Relaxed structures: Fm-3m Pd(100) on R-3m CuRhO2(01-12)

5 cells of Pd(100) on 2 of CuRhO2(01-12), with [031] along [01-1-1]; the film is strained by −0.3% and −3.3% in the plane and +2.8% along its normal. The learned potential PET-MAD placed the film on the substrate, for up to three pairs of terminations. DFT then relaxed up to 6 Å on each side of the interface, with the rest of the substrate held and the rest of the film rigid, and the same atoms of each slab alone.

The interface (Cu18O36Pd30Rh18), relaxed in r2SCAN+rVV10:
102
Lattice="0 5.9614 0 -6.1438 0 0 0 0 46.08" pbc="T T F"
O -3.076 1.341 6.507
O -0.004 1.341 6.507
Rh -4.612 2.519 6.979
Rh -1.54 2.519 6.979
Cu -3.076 5.627 7.167
Cu -0.004 5.627 7.167
O -3.076 3.828 7.5
O -0.004 3.828 7.5
O -4.607 2.162 8.942
O -1.535 2.162 8.942
Cu -4.605 0.379 9.404
Cu -1.533 0.379 9.404
Rh -3.073 3.388 9.495
Rh -0.001 3.388 9.495
O -4.609 4.618 10.041
O -1.537 4.618 10.041
O -3.072 2.958 11.504
O 0 2.958 11.504
Cu -3.072 1.212 12.047
Cu 0 1.212 12.047
Rh -4.608 4.193 12.047
Rh -1.536 4.193 12.047
O -3.072 5.429 12.591
O 0 5.429 12.591
O -4.608 3.749 14.043
O -1.536 3.749 14.043
Cu -4.608 2.004 14.587
Cu -1.536 2.004 14.587
Rh -3.072 4.985 14.587
Rh 0 4.985 14.587
O -4.608 0.259 15.131
O -1.536 0.259 15.131
O -3.072 4.541 16.583
O 0 4.541 16.583
Cu -3.072 2.796 17.127
Cu 0 2.796 17.127
Rh -4.608 5.776 17.127
Rh -1.536 5.776 17.127
O -3.072 1.05 17.671
O 0 1.05 17.671
O -4.608 5.332 19.123
O -1.536 5.332 19.123
Rh -3.072 0.606 19.667
Rh 0 0.606 19.667
Cu -4.608 3.587 19.667
Cu -1.536 3.587 19.667
O -4.608 1.841 20.211
O -1.536 1.841 20.211
O -3.072 0.163 21.663
O 0 0.163 21.663
Rh -4.608 1.398 22.207
Rh -1.536 1.398 22.207
Cu -3.072 4.378 22.207
Cu 0 4.378 22.207
O -3.072 2.633 22.751
O 0 2.633 22.751
O -4.616 0.953 24.206
O -1.546 0.958 24.2
Rh -3.082 2.197 24.744
Rh -0.013 2.191 24.748
Cu -4.62 5.168 24.737
Cu -1.539 5.167 24.704
O -1.54 3.433 25.249
O -4.62 3.426 25.277
O -0.046 1.74 26.736
O -3.095 1.765 26.719
Cu -6.118 0.002 27.303
Cu -3.101 0.049 27.321
Rh -4.651 2.954 27.317
Rh -1.585 2.986 27.314
O -3.126 4.22 27.676
O -0.029 4.187 27.745
Pd -4.751 1.143 29.507
Pd -1.118 0.025 29.648
Pd -2.342 2.311 29.682
Pd -6.034 3.51 29.699
Pd -3.529 4.718 29.659
Pd -0.447 1.758 31.645
Pd -5.354 5.35 31.62
Pd -2.925 0.547 31.666
Pd -4.163 2.927 31.662
Pd -1.689 4.134 31.676
Pd -1.066 5.927 33.645
Pd -4.761 1.151 33.653
Pd -2.304 2.341 33.654
Pd -5.99 3.542 33.653
Pd -3.536 4.726 33.657
Pd -2.918 0.555 35.648
Pd -0.46 1.748 35.648
Pd -4.146 2.94 35.648
Pd -1.689 4.132 35.648
Pd -5.375 5.324 35.648
Pd -4.765 1.146 37.638
Pd -2.307 2.339 37.638
Pd -5.994 3.531 37.638
Pd -3.536 4.723 37.638
Pd -1.079 5.915 37.638
Pd -2.923 0.551 39.618
Pd -0.466 1.743 39.618
Pd -4.152 2.935 39.618
Pd -1.694 4.128 39.618
Pd -5.381 5.32 39.618

The strained slab of Fm-3m Pd(100) alone (Pd30), relaxed in r2SCAN+rVV10:
30
Lattice="0 5.9614 0 -6.1438 0 0 0 0 23.04" pbc="T T F"
Pd -4.799 1.133 6.561
Pd -2.341 2.325 6.561
Pd -6.027 3.518 6.561
Pd -3.571 4.709 6.562
Pd -1.113 5.902 6.561
Pd -2.955 0.536 8.538
Pd -0.498 1.729 8.538
Pd -4.185 2.921 8.538
Pd -1.726 4.114 8.537
Pd -5.413 5.306 8.537
Pd -4.798 1.134 10.526
Pd -2.341 2.326 10.526
Pd -6.028 3.518 10.526
Pd -3.571 4.71 10.527
Pd -1.112 5.903 10.527
Pd -2.955 0.537 12.51
Pd -0.498 1.729 12.51
Pd -4.184 2.922 12.51
Pd -1.727 4.114 12.51
Pd -5.413 5.306 12.51
Pd -4.803 1.128 14.5
Pd -2.345 2.32 14.5
Pd -6.032 3.513 14.5
Pd -3.574 4.705 14.5
Pd -1.117 5.897 14.5
Pd -2.961 0.533 16.479
Pd -0.503 1.725 16.479
Pd -4.19 2.917 16.479
Pd -1.732 4.109 16.479
Pd -5.419 5.302 16.479
